Relaxed surfaces of Ca3Fe4YSn12 (Pm-3n)

Miller indices refer to the conventional cell with roughly a = 9.7 Å. A slab's termination, or an adsorbate's site, needn't be the most stable one. Unless it was free, the lattice is the bulk crystal's, which may come from another functional.

A (110) slab (12 Ca, 16 Fe, 48 Sn and 4 Y atoms, net moment 2.9 μB), relaxed in r2SCAN with the first 34 atoms held:
80
Lattice="9.7162 0 0 0 13.6998 0 0 0 28.3433" pbc="T T F"
Sn 0 7.883 11.933
Sn 4.858 12.667 11.933
Fe 2.429 6.858 12.15
Fe 7.287 6.858 12.15
Ca 2.429 10.275 12.15
Ca 7.287 10.275 12.15
Fe 2.429 13.691 12.15
Fe 7.287 13.691 12.15
Sn 4.858 7.883 12.368
Sn 0 12.667 12.368
Sn 1.541 2.107 13.469
Sn 8.176 2.107 13.469
Sn 3.317 4.743 13.469
Sn 6.399 4.743 13.469
Ca 4.858 1.732 13.843
Ca 0 5.118 13.843
Sn 1.85 7.925 14.5
Sn 7.866 7.925 14.5
Sn 4.858 10.057 14.542
Sn 0 10.493 14.542
Sn 3.008 12.624 14.5
Sn 6.708 12.624 14.5
Y 0 0 15.575
Fe 2.429 3.425 15.584
Fe 7.287 3.425 15.584
Y 4.858 6.85 15.575
Fe 2.429 10.275 15.567
Fe 7.287 10.275 15.567
Sn 0 3.207 16.608
Sn 4.858 3.643 16.608
Sn 3.008 1.075 16.651
Sn 6.708 1.075 16.651
Sn 1.85 5.775 16.651
Sn 7.866 5.775 16.651
Sn 1.941 1.121 7.505
Sn 7.776 1.121 7.505
Sn 2.918 5.729 7.505
Sn 6.799 5.729 7.505
Sn 4.858 3.39 7.616
Sn 0 3.46 7.616
Fe 2.429 3.425 8.757
Fe 7.287 3.425 8.757
Y 4.858 0.094 8.861
Y 0 6.756 8.861
Fe 2.429 10.275 9.008
Fe 7.287 10.275 9.008
Sn 3.139 7.82 9.721
Sn 6.577 7.82 9.721
Sn 0 9.955 9.69
Sn 4.858 10.595 9.69
Sn 1.719 12.73 9.721
Sn 7.997 12.73 9.721
Ca 0 1.787 10.496
Ca 4.858 5.063 10.496
Sn 3.308 2.093 10.835
Sn 6.408 2.093 10.835
Sn 1.55 4.757 10.835
Sn 8.166 4.757 10.835
Ca 0 8.535 17.266
Ca 4.858 12.015 17.266
Sn 3.297 8.988 17.658
Sn 6.42 8.988 17.658
Sn 1.561 11.562 17.658
Sn 8.155 11.562 17.658
Fe 2.403 0.003 18.95
Fe 7.314 0.003 18.95
Fe 2.456 6.847 18.95
Fe 7.261 6.847 18.95
Sn 0 1.107 18.984
Ca 2.429 3.425 18.997
Ca 7.287 3.425 18.997
Sn 4.858 5.743 18.984
Sn 4.858 0.925 19.381
Sn 0 5.925 19.381
Sn 1.574 8.893 20.309
Sn 8.142 8.893 20.309
Sn 3.284 11.656 20.309
Sn 6.432 11.656 20.309
Ca 4.858 8.704 20.478
Ca 0 11.845 20.478

A (110) slab (12 Ca, 16 Fe, 48 Sn and 4 Y atoms, net moment 4.4 μB), relaxed in r2SCAN with the first 34 atoms held:
80
Lattice="9.7162 0 0 0 13.6998 0 0 0 27.8992" pbc="T T F"
Ca 0 1.732 11.488
Ca 4.858 5.118 11.488
Sn 3.317 2.107 11.863
Sn 6.399 2.107 11.863
Sn 1.541 4.743 11.863
Sn 8.176 4.743 11.863
Sn 0 7.883 12.964
Sn 4.858 12.667 12.964
Fe 2.429 6.858 13.182
Fe 7.287 6.858 13.182
Ca 2.429 10.275 13.182
Ca 7.287 10.275 13.182
Fe 2.429 13.691 13.182
Fe 7.287 13.691 13.182
Sn 4.858 7.883 13.399
Sn 0 12.667 13.399
Sn 1.541 2.107 14.5
Sn 8.176 2.107 14.5
Sn 3.317 4.743 14.5
Sn 6.399 4.743 14.5
Ca 4.858 1.732 14.875
Ca 0 5.118 14.875
Sn 1.85 7.925 15.531
Sn 7.866 7.925 15.531
Sn 3.008 12.624 15.531
Sn 6.708 12.624 15.531
Sn 4.858 10.057 15.573
Sn 0 10.493 15.573
Y 0 0 16.607
Fe 2.429 3.425 16.615
Fe 7.287 3.425 16.615
Y 4.858 6.85 16.607
Fe 2.429 10.275 16.598
Fe 7.287 10.275 16.598
Sn 1.515 9.096 7.653
Sn 8.201 9.096 7.653
Sn 3.343 11.454 7.653
Sn 6.373 11.454 7.653
Ca 4.858 8.344 7.974
Ca 0 12.205 7.974
Sn 1.689 1.2 8.512
Sn 8.027 1.2 8.512
Sn 3.169 5.65 8.512
Sn 6.547 5.65 8.512
Sn 4.858 3.091 8.711
Sn 0 3.759 8.711
Fe 2.429 3.425 9.735
Fe 7.287 3.425 9.735
Y 0 6.87 9.782
Y 4.858 13.679 9.782
Fe 2.429 10.275 9.873
Fe 7.287 10.275 9.873
Sn 0 10.066 10.732
Sn 4.858 10.484 10.732
Sn 3.044 7.849 10.787
Sn 6.672 7.849 10.787
Sn 1.814 12.701 10.787
Sn 7.902 12.701 10.787
Sn 3.14 1.162 17.633
Sn 6.577 1.162 17.633
Sn 1.719 5.687 17.633
Sn 7.998 5.687 17.633
Sn 0 3.047 17.718
Sn 4.858 3.803 17.718
Ca 0 8.494 18.382
Ca 4.858 12.056 18.382
Sn 3.334 9.03 18.829
Sn 6.382 9.03 18.829
Sn 1.524 11.52 18.829
Sn 8.192 11.52 18.829
Fe 2.418 0.067 19.878
Fe 7.298 0.067 19.878
Fe 2.44 6.783 19.878
Fe 7.276 6.783 19.878
Sn 0 1.04 19.96
Ca 2.429 3.425 20.03
Ca 7.287 3.425 20.03
Sn 4.858 5.81 19.96
Sn 4.858 1.028 20.371
Sn 0 5.822 20.371
